Relaxed point defects in LiNbO3 (R-3)

Each is one defect in a periodic cell, named by the atoms that it adds and removes. Nearby atoms may have rearranged, and its site needn't be the most stable one. Unless it was free, the lattice is the bulk crystal's, which may come from another functional.

One Nb vacancy (Li16Nb15O48, net moment 1 μB), relaxed in r2SCAN:
79
Lattice="-5.2088 9.0218 0 15.6263 -9.0218 0 5.2088 -3.0073 -9.4801" pbc="T T T"
Li 15.771 -9.015 -9.24
Li 4.963 0.288 -9.236
Li 13.025 -4.76 -9.138
Li 7.997 -4.403 -9.144
O 16.498 -7.248 -8.313
O 11.585 -1.684 -8.306
O 8.191 -0.268 -8.267
O 0.405 4.606 -8.254
O 13.955 -6.277 -8.182
O 11.146 -4.615 -8.228
O 14.153 -3.149 -8.152
O 3.291 -0.039 -8.181
O 6.02 1.657 -8.204
O 3.59 2.913 -8.197
O -0.136 5.849 -8.187
O 8.804 -2.807 -8.117
Nb 10.609 -3.011 -7.43
Nb 7.696 1.342 -7.401
Nb 2.491 1.589 -7.422
Nb 5.17 2.991 -6.76
Nb 18.408 -10.41 -6.735
Nb 15.408 -5.99 -6.735
Nb 7.987 -1.649 -6.638
O 12.134 -2.869 -6.078
O 1.594 2.844 -6.076
O 17.534 -8.914 -5.994
O 14.547 -7.505 -6.008
O 12.068 -6.331 -5.984
O 9.836 -4.423 -5.978
O 7.139 -0.034 -5.978
O 4.098 1.696 -5.955
O 6.972 -2.932 -5.935
O 9.691 -1.702 -5.907
O 4.326 -1.508 -5.871
O 14.769 -4.622 -5.805
Li 12.958 -4.467 -5.065
Li 2.538 4.448 -5.107
Li 15.68 -8.993 -5.028
Li 5.308 -0.013 -5.039
Li 0.024 5.996 -4.928
Li 13.062 -7.504 -4.399
Li 10.384 -2.986 -4.375
Li 2.66 1.471 -4.394
O 11.445 -4.607 -3.474
O 5.9 1.452 -3.467
O 3.509 3.22 -3.483
O 1.057 4.372 -3.485
O -1.974 5.972 -3.455
O 13.905 -5.829 -3.411
O 8.52 -3.045 -3.433
O 11.327 -1.257 -3.417
O 6.134 -1.237 -3.443
O 3.626 -0.08 -3.412
O 8.857 -0.091 -3.428
O 0.678 1.444 -3.438
Nb 10.42 -5.994 -2.713
Nb 2.611 -1.473 -2.657
Nb 7.831 -1.466 -2.667
Nb 0.008 3.034 -2.694
Nb 7.806 -4.483 -2.059
Nb 15.64 -8.985 -1.979
Nb 13.024 -4.462 -2.048
Nb 5.236 0.013 -2.034
O 11.992 -5.84 -1.26
O 9.506 -4.719 -1.267
O 4.576 1.612 -1.254
O 1.573 3.167 -1.264
O -0.892 4.372 -1.264
O 14.961 -7.407 -1.198
O 7.135 -2.917 -1.244
O 12.345 -2.901 -1.233
O 9.407 -1.362 -1.235
O 4.197 -1.343 -1.222
O 6.934 -0.172 -1.238
O 1.718 -0.145 -1.193
Li 2.759 1.626 -0.46
Li 12.933 -7.434 -0.426
Li 10.412 -3.103 -0.4
Li 5.228 -2.947 -0.35
